Relaxed structures: SrYScTe4

Biaxial strain was applied to SrYScTe4 in the (001) plane. Positive strain is tensile. Indices refer to the conventional cell of the ordered crystal (P2/m). The atoms and the rest of the lattice relaxed, so that the only stress is the imposed one.

SrYScTe4 (P2/m), +0.8% biaxial strain in the (001) plane, relaxed in HSE06:
{"group": "P2/m", "cell": {"a": 7.51, "b": 4.391, "c": 8.06, "beta": 107.05}, "sites": [["Sc", "1f", 0, 0.5, 0.5], ["Sr", "1a", 0, 0, 0], ["Te", "2m", 0.2259, 0, 0.7105], ["Te", "2n", 0.2555, 0.5, 0.276], ["Y", "1g", 0.5, 0, 0.5]]}

SrYScTe4 (P2/m), +0.8% biaxial strain in the (001) plane, relaxed in PBEsol:
{"group": "P2/m", "cell": {"a": 7.403, "b": 4.331, "c": 7.966, "beta": 107.17}, "sites": [["Sc", "1f", 0, 0.5, 0.5], ["Sr", "1a", 0, 0, 0], ["Te", "2m", 0.2283, 0, 0.7134], ["Te", "2n", 0.2562, 0.5, 0.2737], ["Y", "1g", 0.5, 0, 0.5]]}

SrYScTe4 (P2/m), +0.8% biaxial strain in the (001) plane, relaxed in r2SCAN:
{"group": "P2/m", "cell": {"a": 7.539, "b": 4.405, "c": 8.043, "beta": 107.2}, "sites": [["Sc", "1f", 0, 0.5, 0.5], ["Sr", "1a", 0, 0, 0], ["Te", "2m", 0.2271, 0, 0.7117], ["Te", "2n", 0.2558, 0.5, 0.2749], ["Y", "1g", 0.5, 0, 0.5]]}

SrYScTe4 (P2/m), +1.6% biaxial strain in the (001) plane, relaxed in HSE06:
{"group": "P2/m", "cell": {"a": 7.57, "b": 4.426, "c": 8.014, "beta": 107.24}, "sites": [["Sc", "1f", 0, 0.5, 0.5], ["Sr", "1a", 0, 0, 0], ["Te", "2m", 0.2255, 0, 0.71], ["Te", "2n", 0.2553, 0.5, 0.2763], ["Y", "1g", 0.5, 0, 0.5]]}

SrYScTe4 (P2/m), +1.6% biaxial strain in the (001) plane, relaxed in PBEsol:
{"group": "P2/m", "cell": {"a": 7.462, "b": 4.366, "c": 7.916, "beta": 107.38}, "sites": [["Sc", "1f", 0, 0.5, 0.5], ["Sr", "1a", 0, 0, 0], ["Te", "2m", 0.2279, 0, 0.713], ["Te", "2n", 0.256, 0.5, 0.274], ["Y", "1g", 0.5, 0, 0.5]]}

SrYScTe4 (P2/m), +1.6% biaxial strain in the (001) plane, relaxed in r2SCAN:
{"group": "P2/m", "cell": {"a": 7.598, "b": 4.44, "c": 7.997, "beta": 107.4}, "sites": [["Sc", "1f", 0, 0.5, 0.5], ["Sr", "1a", 0, 0, 0], ["Te", "2m", 0.2267, 0, 0.7113], ["Te", "2n", 0.2556, 0.5, 0.2752], ["Y", "1g", 0.5, 0, 0.5]]}

SrYScTe4 (P2/m), +2.4% biaxial strain in the (001) plane, relaxed in HSE06:
{"group": "P2/m", "cell": {"a": 7.63, "b": 4.461, "c": 7.968, "beta": 107.44}, "sites": [["Sc", "1f", 0, 0.5, 0.5], ["Sr", "1a", 0, 0, 0], ["Te", "2m", 0.225, 0, 0.7095], ["Te", "2n", 0.255, 0.5, 0.2767], ["Y", "1g", 0.5, 0, 0.5]]}

SrYScTe4 (P2/m), +2.4% biaxial strain in the (001) plane, relaxed in PBEsol:
{"group": "P2/m", "cell": {"a": 7.521, "b": 4.4, "c": 7.866, "beta": 107.59}, "sites": [["Sc", "1f", 0, 0.5, 0.5], ["Sr", "1a", 0, 0, 0], ["Te", "2m", 0.2275, 0, 0.7125], ["Te", "2n", 0.2557, 0.5, 0.2743], ["Y", "1g", 0.5, 0, 0.5]]}

SrYScTe4 (P2/m), +2.4% biaxial strain in the (001) plane, relaxed in r2SCAN:
{"group": "P2/m", "cell": {"a": 7.658, "b": 4.475, "c": 7.951, "beta": 107.6}, "sites": [["Sc", "1f", 0, 0.5, 0.5], ["Sr", "1a", 0, 0, 0], ["Te", "2m", 0.2263, 0, 0.7109], ["Te", "2n", 0.2553, 0.5, 0.2755], ["Y", "1g", 0.5, 0, 0.5]]}

SrYScTe4 (P2/m), +2.4% biaxial strain in the (001) plane, other dimensions held, relaxed in HSE06:
{"group": "P2/m", "cell": {"a": 7.63, "b": 4.461, "c": 8.122, "beta": 107.24}, "sites": [["Sc", "1f", 0, 0.5, 0.5], ["Sr", "1a", 0, 0, 0], ["Te", "2m", 0.2234, 0, 0.7067], ["Te", "2n", 0.2542, 0.5, 0.279], ["Y", "1g", 0.5, 0, 0.5]]}

SrYScTe4 (P2/m), +2.4% biaxial strain in the (001) plane, other dimensions held, relaxed in PBEsol:
{"group": "P2/m", "cell": {"a": 7.521, "b": 4.4, "c": 8.031, "beta": 107.35}, "sites": [["Sc", "1f", 0, 0.5, 0.5], ["Sr", "1a", 0, 0, 0], ["Te", "2m", 0.2256, 0, 0.7094], ["Te", "2n", 0.2548, 0.5, 0.2769], ["Y", "1g", 0.5, 0, 0.5]]}

SrYScTe4 (P2/m), +2.4% biaxial strain in the (001) plane, other dimensions held, relaxed in r2SCAN:
{"group": "P2/m", "cell": {"a": 7.658, "b": 4.475, "c": 8.106, "beta": 107.38}, "sites": [["Sc", "1f", 0, 0.5, 0.5], ["Sr", "1a", 0, 0, 0], ["Te", "2m", 0.2246, 0, 0.7081], ["Te", "2n", 0.2545, 0.5, 0.2778], ["Y", "1g", 0.5, 0, 0.5]]}
